Relaxed point defects in Ca3InP3 (Pnma)

Each is one defect in a periodic cell, named by the atoms that it adds and removes. Nearby atoms may have rearranged, and its site needn't be the most stable one. Unless it was free, the lattice is the bulk crystal's, which may come from another functional.

One In vacancy (Ca36In11P36, net moment 1 μB), relaxed in r2SCAN:
83
Lattice="12.064 0 0 24.128 12.4357 0 24.128 0 13.5122" pbc="T T T"
Ca 16.247 5.159 0.037
Ca 28.311 9.351 0.037
Ca 12.912 1.037 1.331
Ca 12.883 5.196 1.374
Ca 24.947 9.314 1.374
P 10.843 3.101 1.509
P 22.88 7.255 1.529
P 34.971 11.409 1.509
P 15.052 3.093 1.745
P 27.1 7.255 1.745
P 27.116 11.417 1.745
P 6.691 1.037 1.823
P 18.707 5.174 1.799
P 30.771 9.336 1.799
In 17.47 3.117 2.698
In 29.536 7.255 2.686
In 29.534 11.393 2.698
Ca 9.347 1.037 2.801
Ca 21.344 5.161 2.815
Ca 33.408 9.349 2.815
Ca 15.32 1.037 3.899
Ca 27.402 5.176 3.908
Ca 27.402 9.334 3.908
In 23.54 3.097 4.044
In 23.515 7.255 4.026
In 35.604 11.412 4.044
P 24.756 5.18 4.93
P 36.82 9.33 4.93
P 12.703 1.037 4.972
P 21.094 3.084 5.034
P 33.145 7.255 4.993
P 33.158 11.426 5.034
Ca 18.922 1.037 5.097
P 28.923 7.255 5.213
P 16.889 3.072 5.265
P 41.017 11.438 5.265
Ca 30.953 5.165 5.413
Ca 30.953 9.345 5.413
Ca 22.321 5.205 6.633
Ca 34.385 9.304 6.633
Ca 22.383 1.037 6.692
Ca 26.066 3.114 6.831
Ca 38.039 7.255 6.819
Ca 38.13 11.396 6.831
Ca 29.314 7.255 8.114
P 31.343 5.212 8.297
P 43.407 9.297 8.297
P 27.208 1.037 8.52
P 23.557 3.126 8.505
Ca 29.406 3.08 8.461
P 27.185 5.191 8.507
P 35.54 7.255 8.546
P 39.249 9.318 8.507
Ca 41.47 11.429 8.461
P 47.685 11.384 8.505
P 19.641 1.037 9.386
In 24.744 1.037 9.437
In 36.814 5.199 9.443
In 36.814 9.31 9.443
Ca 33.024 3.427 9.604
Ca 32.874 7.255 9.625
Ca 45.088 11.082 9.604
Ca 26.863 3.128 10.729
Ca 38.969 7.255 10.696
Ca 50.991 11.382 10.729
In 30.672 5.178 10.859
In 42.736 9.332 10.859
P 32.956 1.037 11.193
P 29.459 3.15 11.689
P 53.587 11.36 11.689
P 33.167 5.209 11.819
P 41.589 7.255 11.754
P 45.231 9.3 11.819
P 25.259 1.037 11.959
P 37.38 5.203 11.976
P 49.444 9.307 11.976
Ca 35.372 3.167 12.136
Ca 47.413 7.255 12.148
Ca 47.436 11.343 12.136
Ca 31.823 3.101 13.29
Ca 55.951 11.408 13.29
Ca 28.406 1.037 13.477
Ca 44.023 7.255 13.474
